Relaxed structures from a DFT study of these cases:
- bulk tetragonal (P4mm) PbZr0.5Ti0.5O3; ordered alloy, stress-free
- bulk cubic perovskite SrIrO3; stress-free
- a shorted capacitor of tetragonal (P4mm) PbZr0.5Ti0.5O3 (001) between SrO-ended SrIrO3(001) electrodes; 17 cation planes thick, ending in (Zr,Ti)O2, ordered alloy, cubic perovskite SrIrO3 strained to fit the film, abrupt single-domain model

They can include metastable forms, forms that only their symmetry keeps from distorting, and reference structures, such as a clean host or a free molecule. Many lattices were held, and may come from another functional. Learned potentials proposed many of the starting structures, and made any amorphous part.

A periodic stack of film and electrode (6 Ir, 72 O, 16 Pb, 8 Sr, 9 Ti and 9 Zr atoms), relaxed in r2SCAN+rVV10 with its third lattice vector free:
120
Lattice="5.6398 0 0 0 5.6398 0 0 0 49.6588" pbc="T T T"
Pb 0 0 0.051
Pb 2.82 2.82 0.051
O 1.361 1.459 1.708
O 4.279 1.459 1.708
O 1.361 4.181 1.708
O 4.279 4.181 1.708
Zr 2.82 0 1.941
Ti 0 2.82 2.03
O 0 2.82 3.821
O 2.82 0 3.964
Pb 0 0 4.254
Pb 2.82 2.82 4.254
O 1.362 1.458 5.904
O 4.278 1.458 5.904
O 1.362 4.181 5.904
O 4.278 4.181 5.904
Zr 2.82 0 6.132
Ti 0 2.82 6.227
O 0 2.82 8.016
O 2.82 0 8.161
Pb 0 0 8.452
Pb 2.82 2.82 8.452
O 1.362 1.458 10.102
O 4.278 1.458 10.102
O 1.362 4.181 10.102
O 4.278 4.181 10.102
Zr 2.82 0 10.327
Ti 0 2.82 10.427
O 0 2.82 12.216
O 2.82 0 12.356
Pb 0 0 12.649
Pb 2.82 2.82 12.649
O 1.362 1.458 14.298
O 4.278 1.458 14.298
O 1.362 4.181 14.298
O 4.278 4.181 14.298
Zr 2.82 0 14.523
Ti 0 2.82 14.623
O 0 2.82 16.412
O 2.82 0 16.551
Pb 0 0 16.843
Pb 2.82 2.82 16.843
O 1.362 1.458 18.492
O 4.278 1.458 18.492
O 1.362 4.181 18.492
O 4.278 4.181 18.492
Zr 2.82 0 18.718
Ti 0 2.82 18.817
O 0 2.82 20.605
O 2.82 0 20.748
Pb 0 0 21.04
Pb 2.82 2.82 21.04
O 1.362 1.458 22.688
O 4.278 1.458 22.688
O 1.362 4.181 22.688
O 4.278 4.181 22.688
Zr 2.82 0 22.914
Ti 0 2.82 23.013
O 0 2.82 24.801
O 2.82 0 24.945
Pb 0 0 25.238
Pb 2.82 2.82 25.238
O 1.358 1.462 26.889
O 4.282 1.462 26.889
O 1.358 4.178 26.889
O 4.282 4.178 26.889
Zr 2.82 0 27.109
Ti 0 2.82 27.22
O 0 2.82 29.014
O 2.82 0 29.132
Pb 0 0 29.436
Pb 2.82 2.82 29.436
O 1.358 1.462 31.104
O 4.282 1.462 31.104
O 1.358 4.178 31.104
O 4.282 4.178 31.104
Zr 2.82 0 31.309
Ti 0 2.82 31.4
O 0 2.82 33.187
O 2.82 0 33.267
Sr 0 0 33.564
Sr 2.82 2.82 33.564
O 1.41 1.409 35.09
O 4.229 1.409 35.09
O 1.41 4.23 35.09
O 4.229 4.23 35.09
Ir 2.82 0 35.321
Ir 0 2.82 35.306
O 2.82 0 37.301
O 0 2.82 37.277
Sr 0 0 37.419
Sr 2.82 2.82 37.419
O 1.41 1.41 39.164
O 4.23 1.41 39.164
O 1.41 4.23 39.164
O 4.23 4.23 39.164
Ir 2.82 0 39.312
Ir 0 2.82 39.313
O 2.82 0 41.258
O 0 2.82 41.253
Sr 0 0 41.371
Sr 2.82 2.82 41.371
O 1.409 1.411 43.136
O 4.231 1.411 43.136
O 1.409 4.228 43.136
O 4.231 4.228 43.136
Ir 2.82 0 43.299
Ir 0 2.82 43.3
O 2.82 0 45.224
O 0 2.82 45.186
Sr 0 0 45.494
Sr 2.82 2.82 45.494
O 1.363 1.457 47.158
O 4.277 1.457 47.158
O 1.363 4.183 47.158
O 4.277 4.183 47.158
Zr 2.82 0 47.425
Ti 0 2.82 47.507
O 0 2.82 49.296
O 2.82 0 49.428
